Relaxed structures from a DFT study of these cases:
- a Si dangling bond (backed by two Si and one O) with added F near the interface of La-doped HfO2/SiO2 on Si(001)
- a Si dangling bond (backed by two Si and one O) near the interface of La-doped HfO2/SiO2 on Si(001)

They can include metastable forms and reference structures, such as a clean host or a free molecule. Learned potentials proposed many of the starting structures, and made any amorphous part.

A periodic cell (FH3Hf29La4O128Si122), relaxed in r2SCAN:
287
Lattice="10.8885 0 0 0 10.8885 0 -0.2157 0.2866 38.3443" pbc="T T T"
Si 7.345 1.5 0.135
Si 6.423 6.603 0.313
Si 3.557 9.48 0.279
Si 1.643 7.015 0.446
Si 9.248 3.972 0.454
Si 4.29 4.351 0.503
Si 9.944 10.039 0.488
Si 0.684 0.962 0.594
Si 5.525 2.627 1.483
Si 5.318 8.328 1.509
Si 10.876 8.21 1.641
Si 8.009 5.51 1.692
Si 2.498 0.041 1.761
Si 8.247 0.093 1.785
Si 10.754 2.783 1.808
Si 2.773 5.528 1.847
Si 4.033 1.418 2.925
Si 6.728 9.599 2.948
Si 6.722 4.058 3.025
Si 9.44 6.879 2.977
Si 1.313 4.147 3.069
Si 4.082 6.986 3.095
Si 9.439 1.487 3.235
Si 1.254 9.536 3.155
Si 5.362 0.06 4.337
Si 8.083 8.235 4.348
Si 2.696 2.769 4.372
Si 5.398 5.504 4.376
Si 10.802 5.524 4.376
Si 10.813 0.057 4.486
Si 8.046 2.82 4.513
Si 2.664 8.235 4.484
Si 4.013 4.161 5.742
Si 6.768 6.853 5.748
Si 1.334 1.42 5.783
Si 6.681 1.408 5.783
Si 9.463 4.184 5.79
Si 1.275 6.855 5.78
Si 4.035 9.617 5.779
Si 9.421 9.576 5.77
Si 5.344 2.798 7.13
Si 10.827 2.795 7.116
Si 2.644 5.491 7.12
Si 5.39 8.221 7.106
Si 10.806 8.236 7.127
Si 8.073 10.938 7.121
Si 2.68 0.066 7.158
Si 8.115 5.529 7.157
Si 4.005 1.446 8.518
Si 9.446 1.42 8.466
Si 1.292 4.143 8.49
Si 6.733 4.145 8.489
Si 4.015 6.862 8.469
Si 9.469 6.892 8.512
Si 1.295 9.585 8.499
Si 6.733 9.584 8.488
Si -0.056 0.096 9.839
Si 5.396 0.084 9.84
Si 8.066 2.75 9.847
Si -0.05 5.521 9.84
Si 5.37 5.509 9.848
Si 2.621 2.782 9.867
Si 2.658 8.202 9.854
Si 8.095 8.243 9.856
Si 9.469 4.121 11.13
Si 4 4.131 11.197
Si 6.741 6.87 11.209
Si 4.035 9.607 11.161
Si 9.453 9.64 11.176
Si 1.275 1.443 11.265
Si 6.701 1.422 11.284
Si 1.313 6.834 11.251
Si 8.107 5.427 12.483
Si 5.393 8.283 12.539
Si 10.814 8.278 12.499
Si 5.262 2.773 12.637
Si 10.769 2.84 12.599
Si 2.667 5.417 12.622
Si 2.708 10.952 12.55
Si 8.132 10.971 12.609
Si 9.483 6.819 13.758
Si 6.715 4.13 13.892
Si 4.038 6.889 13.852
Si 1.3 9.636 13.86
Si 9.427 1.503 14.006
Si 6.767 9.607 13.959
Si 3.904 1.412 14.104
Si 1.295 4.054 14.072
Si 0.314 0.461 15.103
Si 0.226 5.843 15.141
Si 5.638 5.783 15.144
Si 7.934 7.903 15.102
Si 2.476 8.053 15.127
Si 5.617 0.293 15.297
Si 7.774 2.611 15.337
Si 1.983 2.169 15.434
O 6.78 6.855 15.645
O 1.345 6.961 15.572
O 6.7 1.439 15.769
F 4.971 5.146 16.45
O 8.866 8.352 16.371
H -0.091 10.844 16.433
O 3.18 8.579 16.502
O 10.468 5.435 16.576
O 8.216 3.414 16.691
O 5.051 10.468 16.656
O 2.021 2.348 17.102
Si 3.797 9.771 17.39
O 2.643 10.827 17.702
Si 8.9 8.306 17.973
Si 8.14 3.958 18.214
Si 10.517 5.622 18.162
Si 1.91 1.245 18.325
O 7.255 5.306 18.377
O 7.418 7.972 18.51
O 9.43 9.735 18.459
O 0.363 0.813 18.629
O 9.874 7.096 18.575
O 9.63 4.39 18.715
O 1.11 5.596 18.801
O 4.32 9.151 18.792
O 7.513 2.789 19.111
O 5.189 6.687 19.112
Si 6.81 6.623 19.21
Si 10.305 10.674 19.456
O 2.581 1.68 19.726
Si 4.275 7.842 19.771
O 5.729 0.965 19.901
O 2.8 7.215 20.044
Si 2.051 5.771 20.108
O 3.209 4.65 20.157
Si 6.564 2.271 20.306
O 0.329 9.563 20.258
O 9.368 0.572 20.473
O 5.589 3.551 20.698
O 7.29 6.675 20.751
O 2.881 9.879 20.882
O 5.107 8.459 21.042
Hf 4.758 10.59 21.085
O 0.581 3.093 21.25
Si 4.269 4.283 21.329
O 1.055 5.658 21.412
La 9.932 7.405 21.483
Si 1.415 9.774 21.492
O 9.483 4.996 21.568
Hf 2.117 1.948 21.669
O 7.455 2.088 21.654
O 8.468 9.178 21.65
Si 0.036 4.407 21.971
O 4.925 5.555 22.085
O 1.079 0.298 22.241
Hf 8.364 0.274 22.152
O 3.931 0.938 22.34
Hf 6.789 8.287 22.329
O 3.452 3.409 22.41
O 1.087 8.537 22.432
O 6.315 10.398 22.391
La 7.334 4.584 22.508
O 7.831 6.798 23.156
O 9.632 0.549 23.584
O -0.008 4.144 23.555
O 2.647 6.802 23.688
O 10.22 7.413 23.761
O 5.294 8.125 23.834
O 1.956 1.985 23.934
Hf 4.491 6.362 23.922
O 5.791 2.578 24.077
Hf 3.999 1.776 24.21
O 7.575 9.112 24.342
Hf 1.157 7.859 24.441
O 6.207 5.164 24.475
Hf 0.482 0.799 24.56
O 1.359 9.904 24.947
Hf 8.646 7.473 24.976
O 4.168 10.82 25.01
Hf 5.869 9.733 25.252
O 0.801 6.029 25.446
Hf 10.717 4.288 25.521
O 8.999 5.477 25.573
O 10.384 2.159 25.74
Hf 5.99 3.678 25.789
O 4.182 5.849 25.86
O 4.205 2.687 26.177
O 9.857 8.461 26.247
O 2.254 7.925 26.299
O 7.703 2.984 26.413
O 4.815 8.675 26.566
Hf 2.779 9.871 26.559
O 6.668 10.906 26.636
O 1.886 0.872 26.712
O 1.533 3.986 26.805
Hf 2.321 5.928 26.784
O 7.431 7.394 26.819
Hf 5.397 6.863 27.349
Hf 9.163 1.982 27.438
O 6.316 5.041 27.362
O 9.882 4.094 27.532
Hf 8.303 5.45 27.54
O 9.684 10.909 27.729
Hf 3.181 1.985 27.815
O 4.065 10.895 27.942
Hf 9.011 8.789 27.997
O 3.796 5.958 28.293
O 1.081 6.133 28.403
O 1.726 9.56 28.411
Hf 6.148 0.35 28.52
O 9.239 6.808 28.691
O -0.144 2.14 28.805
Hf 0.673 4.057 28.805
O 7.614 1.779 28.941
O 5.039 2.13 29.044
O 7.413 9.608 29.018
Hf 0.354 11.057 29.146
O 2.516 3.389 29.153
O 5.778 7.232 29.29
O 8.037 4.643 29.427
O 10.352 9.162 29.485
O 2.268 0.924 29.573
Hf 1.151 7.732 29.698
O 3.214 8.018 29.816
Hf 3.251 10.038 29.965
Hf 6.702 3.293 30.128
O 5.256 10.222 30.141
Hf 4.132 6.173 30.239
O 5.106 4.434 30.521
Hf 6.466 8.634 30.624
O -0.053 4.643 30.653
O 2.174 5.797 30.838
Hf 9.084 5.897 30.808
O 8.104 7.622 30.894
O -0.17 7.149 31.023
La 3.588 2.349 31.143
O -0.085 0.53 31.157
O 1.497 9.25 31.19
O 6.111 2.008 31.647
O 1.186 2.907 31.739
O 5.114 7.441 31.741
O 7.858 4.273 31.839
Si 1.343 4.686 31.797
O 3.355 10.889 31.859
La 9.769 8.973 31.983
Si 0.058 1.79 32.169
O 9.447 2.342 32.286
O 7.246 9.6 32.45
O 2.95 4.311 32.537
O 9.257 6.544 32.926
Si 8.487 3.39 33.053
Hf 2.292 9.694 33.055
O 0.667 5.239 33.15
Si 6.033 1.969 33.271
Si 4.633 7.44 33.307
O 3.1 7.927 33.351
O 4.826 3.04 33.613
O 0.536 1.329 33.675
O 4.804 5.867 33.741
O 5.769 0.464 33.805
Si 3.982 4.456 33.774
O 7.389 2.556 33.9
Si 10.147 5.61 33.866
O 0.304 9.725 33.868
Si 6.478 9.866 33.862
O 9.332 4.225 34.127
O 5.502 8.57 34.093
O 3.068 10.66 34.614
Si 0.053 11.087 34.763
O 9.432 0.541 35.246
O 3.26 4.455 35.192
O 7.405 9.888 35.206
O 10.506 6.195 35.324
Si 2.627 0.406 36.003
O 2.758 2.024 36.016
O 1.004 11.006 36.072
Si 8.253 10.823 36.221
Si 2.5 3.583 36.305
O 0.951 4.065 36.312
Si 0.097 5.411 36.65
O 7.258 0.981 37.013
O 3.477 10.643 37.235
H 6.845 7.408 37.421
O 9.051 9.964 37.352
O 9.695 4.989 37.511
O 0.971 6.477 37.473
H 0.824 1.809 37.627
O 3.148 3.94 37.722
O 8.025 3.118 38.195
O 5.091 5.753 38.19
O 2.417 8.476 38.222

A periodic cell (FH3Hf29La4O128Si122), relaxed in HSE06:
287
Lattice="10.8885 0 0 0 10.8885 0 -0.2157 0.2866 38.3443" pbc="T T T"
Si 7.346 1.5 0.161
Si 6.423 6.604 0.336
Si 3.551 9.473 0.301
Si 9.245 3.968 0.47
Si 4.299 4.352 0.528
Si 1.635 7.016 0.471
Si 9.937 10.035 0.525
Si 0.676 0.951 0.631
Si 5.531 2.625 1.504
Si 5.311 8.324 1.529
Si 8.011 5.51 1.709
Si 10.876 8.211 1.671
Si 2.498 0.035 1.784
Si 8.242 0.094 1.812
Si 10.747 2.779 1.828
Si 2.77 5.525 1.862
Si 4.033 1.417 2.939
Si 6.723 4.057 3.04
Si 9.438 6.878 2.994
Si 6.72 9.597 2.963
Si 1.31 4.144 3.082
Si 4.077 6.984 3.11
Si 1.253 9.536 3.177
Si 9.435 1.488 3.256
Si 5.358 0.06 4.349
Si 2.694 2.767 4.38
Si 5.396 5.502 4.383
Si 10.801 5.522 4.387
Si 8.079 8.235 4.356
Si 10.811 0.059 4.499
Si 8.043 2.821 4.529
Si 2.662 8.232 4.498
Si 4.01 4.161 5.745
Si 1.333 1.421 5.791
Si 6.677 1.407 5.791
Si 9.462 4.184 5.798
Si 1.272 6.853 5.788
Si 6.765 6.852 5.753
Si 4.033 9.617 5.787
Si 9.418 9.576 5.775
Si 5.34 2.8 7.131
Si 10.825 2.795 7.118
Si 2.643 5.49 7.121
Si 5.388 8.22 7.107
Si 10.803 8.237 7.127
Si 8.071 10.938 7.122
Si 2.678 0.066 7.161
Si 8.112 5.53 7.159
Si 4.002 1.448 8.515
Si 9.444 1.42 8.463
Si 1.29 4.144 8.487
Si 6.73 4.146 8.485
Si 4.013 6.862 8.466
Si 9.466 6.894 8.508
Si 1.292 9.585 8.496
Si 6.73 9.584 8.484
Si 5.395 0.086 9.829
Si 10.831 0.097 9.831
Si 8.063 2.75 9.838
Si -0.052 5.524 9.83
Si 5.369 5.51 9.84
Si 2.654 8.202 9.846
Si 8.092 8.245 9.848
Si 2.617 2.783 9.861
Si 9.467 4.123 11.115
Si 4.033 9.61 11.144
Si 3.998 4.132 11.183
Si 1.31 6.835 11.238
Si 6.739 6.871 11.197
Si 9.45 9.642 11.163
Si 1.272 1.444 11.255
Si 6.698 1.423 11.271
Si 8.107 5.428 12.466
Si 5.391 8.287 12.517
Si 10.81 8.278 12.482
Si 2.707 10.954 12.532
Si 5.257 2.773 12.618
Si 10.767 2.845 12.581
Si 2.665 5.418 12.602
Si 8.132 10.975 12.591
Si 9.482 6.818 13.742
Si 4.031 6.897 13.825
Si 1.295 9.64 13.832
Si 6.71 4.131 13.867
Si 6.766 9.61 13.933
Si 9.424 1.51 13.984
Si 1.298 4.056 14.047
Si 3.902 1.412 14.083
Si 0.316 0.471 15.07
Si 0.233 5.843 15.118
Si 5.628 5.786 15.108
Si 7.924 7.902 15.075
Si 2.471 8.062 15.099
Si 5.618 0.294 15.272
Si 7.767 2.616 15.314
Si 1.986 2.172 15.407
O 1.346 6.965 15.535
O 6.767 6.857 15.604
O 6.698 1.44 15.739
F 4.957 5.149 16.408
O 8.845 8.344 16.35
H -0.088 10.857 16.399
O 3.169 8.598 16.47
O 10.492 5.426 16.554
O 5.057 10.459 16.624
O 8.204 3.427 16.663
O 2.021 2.346 17.073
Si 3.8 9.774 17.363
O 2.667 10.845 17.683
Si 8.909 8.298 17.948
Si 10.524 5.619 18.138
Si 8.135 3.967 18.186
Si 1.916 1.25 18.302
O 7.261 5.318 18.37
O 9.457 9.722 18.417
O 9.882 7.09 18.542
O 7.438 7.976 18.517
O 0.374 0.799 18.596
O 9.625 4.393 18.685
O 1.11 5.595 18.787
O 4.318 9.148 18.763
O 7.496 2.8 19.074
O 5.203 6.701 19.103
Si 6.82 6.631 19.207
Si 10.313 10.666 19.421
O 2.564 1.69 19.709
Si 4.28 7.851 19.754
O 5.7 1.004 19.894
O 2.81 7.216 20.018
O 3.207 4.656 20.142
Si 2.053 5.778 20.088
O 0.325 9.566 20.247
Si 6.556 2.298 20.279
O 9.357 0.563 20.418
O 5.601 3.59 20.679
O 7.292 6.674 20.75
O 2.878 9.883 20.862
O 5.11 8.478 21.022
Hf 4.752 10.604 21.068
O 0.586 3.108 21.269
Si 4.269 4.298 21.311
O 1.06 5.674 21.392
La 9.942 7.421 21.503
Si 1.415 9.782 21.474
O 7.46 2.116 21.615
O 9.499 5.019 21.593
Hf 2.124 1.958 21.662
O 8.482 9.181 21.667
Si 0.054 4.427 21.981
Hf 8.364 0.293 22.105
O 4.905 5.573 22.069
O 1.077 0.304 22.219
Hf 6.788 8.311 22.336
O 6.335 10.412 22.332
O 3.916 0.917 22.352
O 3.475 3.399 22.38
La 7.325 4.633 22.449
O 1.09 8.552 22.422
O 7.817 6.809 23.165
O 9.618 0.58 23.544
O 0.032 4.175 23.565
O 2.647 6.818 23.698
O 10.215 7.459 23.768
O 5.29 8.132 23.831
O 1.957 1.98 23.919
Hf 4.486 6.367 23.922
O 5.797 2.476 24.113
Hf 3.991 1.735 24.233
O 6.163 5.098 24.426
Hf 1.16 7.882 24.441
O 7.553 9.113 24.351
Hf 0.459 0.81 24.521
Hf 8.645 7.485 24.986
O 1.339 9.933 24.957
O 4.165 10.79 25.04
Hf 5.869 9.714 25.299
Hf 10.725 4.309 25.528
O 0.792 6.061 25.453
O 9.003 5.49 25.582
O 10.397 2.16 25.738
Hf 6.014 3.634 25.769
O 4.177 5.9 25.865
O 4.218 2.68 26.191
O 2.233 7.955 26.298
O 9.825 8.482 26.267
O 7.731 2.982 26.423
O 4.811 8.66 26.596
Hf 2.773 9.888 26.581
O 1.926 0.879 26.745
O 6.667 10.887 26.674
O 1.525 4.033 26.806
Hf 2.316 5.964 26.788
O 7.422 7.384 26.822
O 6.315 5.029 27.329
Hf 5.397 6.848 27.364
Hf 9.184 1.984 27.452
O 9.89 4.097 27.541
Hf 8.297 5.441 27.541
Hf 3.222 1.969 27.849
O 9.692 10.914 27.768
Hf 9.015 8.787 28.029
O 4.081 10.877 27.977
O 3.791 5.966 28.301
O 1.09 6.149 28.418
O 1.738 9.563 28.448
Hf 6.164 0.333 28.559
O 9.227 6.801 28.699
O -0.124 2.144 28.808
Hf 0.693 4.065 28.803
O 7.619 1.781 28.955
O 5.048 2.109 29.08
O 7.419 9.593 29.052
O 2.525 3.377 29.154
Hf 0.362 11.063 29.178
O 5.781 7.214 29.314
O 8.023 4.645 29.432
O 10.364 9.16 29.508
O 2.283 0.921 29.601
Hf 1.16 7.739 29.724
O 3.216 8.012 29.86
Hf 3.259 10.036 29.993
Hf 6.703 3.288 30.147
Hf 4.134 6.165 30.25
O 5.267 10.199 30.171
O 5.102 4.42 30.531
O -0.044 4.633 30.658
Hf 6.47 8.61 30.655
Hf 9.093 5.89 30.807
O 2.183 5.765 30.854
O 8.118 7.616 30.915
O -0.166 7.139 31.029
O -0.089 0.535 31.179
La 3.583 2.355 31.164
O 1.498 9.25 31.22
O 6.101 2.01 31.667
O 1.185 2.899 31.765
O 7.867 4.266 31.843
Si 1.338 4.672 31.811
O 5.12 7.416 31.769
O 3.354 10.894 31.879
La 9.78 8.947 32.007
Si 0.054 1.788 32.196
O 9.45 2.346 32.315
O 7.269 9.579 32.484
O 2.945 4.294 32.568
O 9.271 6.552 32.94
Si 8.483 3.394 33.067
Hf 2.299 9.701 33.08
O 0.657 5.226 33.159
Si 6.032 1.963 33.289
Si 4.64 7.43 33.333
O 3.117 7.941 33.377
O 4.823 3.029 33.635
O 0.523 1.32 33.699
O 5.792 0.454 33.816
Si 3.979 4.443 33.8
O 4.792 5.858 33.771
O 7.383 2.565 33.911
Si 10.146 5.61 33.88
O 0.305 9.721 33.886
Si 6.494 9.854 33.888
O 9.315 4.238 34.14
O 5.519 8.557 34.111
O 3.061 10.674 34.64
Si 0.048 11.075 34.785
O 3.265 4.435 35.219
O 7.399 9.881 35.244
O 9.429 0.517 35.276
O 10.512 6.184 35.339
Si 2.617 0.404 36.032
O 2.744 2.018 36.063
O 0.998 11 36.093
Si 2.505 3.58 36.339
Si 8.251 10.813 36.257
O 0.962 4.074 36.351
Si 0.094 5.412 36.673
O 7.261 0.976 37.045
O 3.467 10.633 37.258
H 6.841 7.412 37.444
O 9.045 9.961 37.392
O 9.693 4.979 37.526
O 0.942 6.49 37.501
H 0.806 1.786 37.657
O 3.162 3.937 37.748
O 8.016 3.12 38.22
O 5.097 5.753 38.219
O 2.414 8.469 38.25

A periodic cell (FH4Hf29La4O128Si122, charge -1), relaxed in r2SCAN:
288
Lattice="10.8885 0 0 0 10.8885 0 -0.2157 0.2866 38.3443" pbc="T T T"
Si 7.341 1.505 0.13
Si 6.411 6.602 0.316
Si 3.556 9.482 0.281
Si 1.642 7.027 0.442
Si 9.243 3.97 0.45
Si 4.287 4.357 0.51
Si 9.942 10.046 0.491
Si 0.676 0.97 0.597
Si 5.527 2.635 1.482
Si 5.31 8.327 1.514
Si 10.871 8.213 1.633
Si 8.002 5.505 1.685
Si 2.496 0.046 1.753
Si 8.234 0.095 1.778
Si 10.751 2.793 1.808
Si 2.767 5.539 1.845
Si 4.032 1.424 2.912
Si 6.723 9.596 2.948
Si 6.721 4.061 3.035
Si 9.433 6.88 2.961
Si 1.314 4.153 3.069
Si 4.073 6.99 3.107
Si 1.249 9.542 3.147
Si 9.431 1.491 3.226
Si 5.348 0.062 4.326
Si 8.083 8.23 4.339
Si 2.702 2.769 4.365
Si 5.394 5.508 4.388
Si 10.799 5.537 4.365
Si 10.805 0.061 4.471
Si 8.045 2.82 4.525
Si 2.654 8.244 4.494
Si 4.005 4.165 5.745
Si 1.331 1.445 5.779
Si 6.644 1.416 5.779
Si 9.453 4.221 5.785
Si 1.265 6.856 5.791
Si 6.763 6.862 5.751
Si 4.034 9.626 5.788
Si 9.396 9.578 5.767
Si 5.336 2.813 7.142
Si 10.835 2.874 7.108
Si 2.648 5.501 7.127
Si 5.382 8.219 7.113
Si 10.803 8.235 7.14
Si 7.999 10.934 7.112
Si 2.68 0.071 7.167
Si 8.099 5.538 7.168
F 10.696 0.196 7.294
Si 9.553 1.315 8.379
Si 4.008 1.444 8.526
Si 6.755 4.122 8.506
Si 1.297 4.171 8.506
Si 4.03 6.849 8.478
Si 9.47 6.888 8.521
Si 1.303 9.578 8.542
Si 6.707 9.582 8.503
Si 8.123 2.687 9.796
Si 5.388 5.495 9.849
Si -0.036 0.086 9.935
Si 5.392 0.088 9.866
Si 2.615 2.779 9.876
Si -0.055 5.524 9.868
Si 2.677 8.185 9.866
Si 8.099 8.252 9.864
Si 9.454 4.098 11.125
Si 4.004 4.126 11.201
Si 6.748 6.868 11.217
Si 4.04 9.598 11.182
Si 9.45 9.63 11.22
Si 1.292 1.446 11.314
Si 6.722 1.44 11.277
Si 1.324 6.832 11.268
Si 8.111 5.416 12.491
Si -0.067 8.267 12.524
Si 5.271 2.771 12.642
Si 10.769 2.85 12.613
Si 2.677 5.411 12.635
Si 5.4 8.275 12.559
Si 2.723 10.945 12.58
Si 8.121 10.974 12.624
Si 9.488 6.807 13.771
Si 6.703 4.142 13.912
Si 4.056 6.87 13.876
Si 1.307 9.628 13.884
Si 9.431 1.501 14.013
Si 6.768 9.606 13.979
Si 3.919 1.412 14.119
Si 1.3 4.055 14.084
Si 0.316 0.46 15.115
Si 0.234 5.844 15.149
Si 7.942 7.901 15.108
Si 2.488 8.039 15.141
Si 5.641 5.778 15.212
Si 5.625 0.298 15.314
Si 7.776 2.611 15.333
Si 1.989 2.165 15.434
O 1.353 6.955 15.611
O 6.804 6.865 15.692
O 6.709 1.44 15.801
H 5.038 5.208 16.446
O 8.881 8.363 16.381
O 3.196 8.562 16.53
H -0.082 10.859 16.454
O 10.463 5.434 16.587
O 8.224 3.409 16.702
O 5.046 10.489 16.686
O 2.032 2.344 17.117
Si 3.796 9.772 17.397
O 2.624 10.806 17.73
Si 8.905 8.312 17.974
Si 8.143 3.958 18.212
Si 10.513 5.63 18.164
Si 1.911 1.241 18.328
O 7.237 5.298 18.38
O 7.426 7.974 18.528
O 9.422 9.74 18.48
O 9.879 7.106 18.594
O 0.362 0.827 18.662
O 9.619 4.409 18.738
O 1.106 5.596 18.81
O 4.321 9.171 18.819
O 7.521 2.797 19.13
O 5.187 6.691 19.102
Si 6.81 6.623 19.206
Si 10.3 10.68 19.467
O 2.59 1.671 19.735
Si 4.273 7.843 19.768
O 5.732 0.965 19.904
O 2.801 7.214 20.048
Si 2.048 5.772 20.109
O 3.206 4.648 20.157
Si 6.565 2.27 20.309
O 0.319 9.566 20.276
O 9.362 0.574 20.491
O 5.583 3.549 20.702
O 7.28 6.665 20.755
O 2.869 9.878 20.905
O 5.099 8.449 21.05
Hf 4.75 10.582 21.07
O 0.586 3.095 21.257
Si 4.263 4.28 21.329
O 1.058 5.661 21.42
La 9.928 7.404 21.471
Si 1.403 9.776 21.508
O 9.487 4.996 21.592
Hf 2.119 1.943 21.666
O 7.445 2.087 21.666
O 8.463 9.173 21.659
Si 0.045 4.409 21.98
O 4.913 5.555 22.085
Hf 8.352 0.271 22.159
O 1.071 0.301 22.259
O 3.934 0.935 22.336
Hf 6.781 8.282 22.328
O 3.449 3.406 22.411
O 1.075 8.539 22.446
O 6.304 10.391 22.387
La 7.327 4.585 22.497
O 7.815 6.793 23.162
O 9.621 0.546 23.593
O 0.015 4.142 23.564
O 2.636 6.801 23.703
O 10.211 7.4 23.758
O 5.288 8.12 23.841
O 1.96 1.981 23.943
Hf 4.481 6.359 23.923
O 5.796 2.561 24.082
Hf 4 1.766 24.205
O 7.57 9.11 24.345
O 6.192 5.151 24.469
Hf 1.14 7.859 24.45
Hf 0.478 0.798 24.554
Hf 8.64 7.466 24.973
O 1.349 9.905 24.955
O 4.161 10.812 25.011
Hf 5.864 9.727 25.254
Hf 10.716 4.286 25.525
O 0.787 6.034 25.461
O 8.991 5.469 25.572
O 10.383 2.157 25.74
Hf 5.99 3.668 25.787
O 4.177 5.852 25.863
O 4.204 2.681 26.177
O 9.856 8.455 26.243
O 2.248 7.926 26.304
O 7.704 2.978 26.414
O 4.813 8.671 26.572
Hf 2.775 9.87 26.563
O 6.663 10.903 26.636
O 1.883 0.869 26.724
O 1.532 3.987 26.805
Hf 2.318 5.93 26.787
O 7.428 7.39 26.818
Hf 9.164 1.978 27.439
O 6.314 5.036 27.357
Hf 5.394 6.858 27.351
O 9.881 4.092 27.536
Hf 8.3 5.447 27.541
O 9.684 10.906 27.726
Hf 3.183 1.982 27.819
O 4.066 10.893 27.942
Hf 9.011 8.784 27.995
O 3.794 5.954 28.295
O 1.08 6.13 28.407
O 1.728 9.557 28.414
Hf 6.148 0.345 28.521
O 9.239 6.806 28.686
O -0.143 2.137 28.803
Hf 0.674 4.055 28.807
O 7.614 1.775 28.941
O 5.04 2.126 29.045
O 7.413 9.603 29.015
Hf 0.355 11.053 29.144
O 2.516 3.386 29.153
O 5.778 7.226 29.291
O 8.033 4.642 29.428
O 10.352 9.157 29.481
O 2.269 0.921 29.575
Hf 1.152 7.731 29.703
O 3.215 8.014 29.816
Hf 3.248 10.035 29.971
Hf 6.701 3.289 30.13
O 5.256 10.217 30.14
Hf 4.131 6.17 30.242
O 5.106 4.431 30.519
Hf 6.466 8.63 30.627
O -0.056 4.642 30.65
O 2.173 5.794 30.838
Hf 9.083 5.892 30.814
O 8.106 7.619 30.889
O -0.171 7.148 31.024
O -0.091 0.526 31.148
La 3.586 2.344 31.151
O 1.498 9.251 31.187
O 6.11 2.003 31.644
O 1.181 2.903 31.732
O 5.114 7.438 31.739
O 7.855 4.266 31.837
Si 1.342 4.682 31.799
O 3.355 10.888 31.858
La 9.768 8.97 31.99
Si 0.054 1.784 32.165
O 9.443 2.335 32.279
O 7.244 9.593 32.445
O 2.946 4.304 32.535
O 9.252 6.531 32.921
Si 8.486 3.383 33.052
O 0.664 5.239 33.146
Hf 2.292 9.695 33.065
Si 6.03 1.962 33.27
Si 4.632 7.435 33.307
O 3.099 7.924 33.346
O 4.822 3.034 33.603
O 0.536 1.32 33.664
O 4.801 5.861 33.73
O 5.766 0.456 33.795
Si 3.977 4.45 33.778
O 7.385 2.552 33.896
Si 10.145 5.605 33.87
O 0.303 9.721 33.86
Si 6.48 9.861 33.864
O 9.335 4.216 34.121
O 5.502 8.565 34.087
O 3.064 10.664 34.61
Si 0.048 11.084 34.762
O 9.424 0.539 35.224
O 3.259 4.452 35.191
O 7.412 9.885 35.196
O 10.501 6.197 35.319
Si 2.624 0.409 36.009
O 2.747 2.027 35.998
O 1.002 11.001 36.062
Si 8.251 10.828 36.222
Si 2.494 3.585 36.312
O 0.947 4.074 36.296
Si 0.094 5.418 36.656
O 7.25 0.985 36.992
O 3.482 10.644 37.224
O 9.06 9.973 37.339
H 6.832 7.412 37.422
O 9.689 4.994 37.5
O 0.976 6.485 37.46
H 0.807 1.81 37.622
O 3.144 3.938 37.722
O 8.04 3.108 38.168
O 5.08 5.756 38.174
O 2.41 8.487 38.199
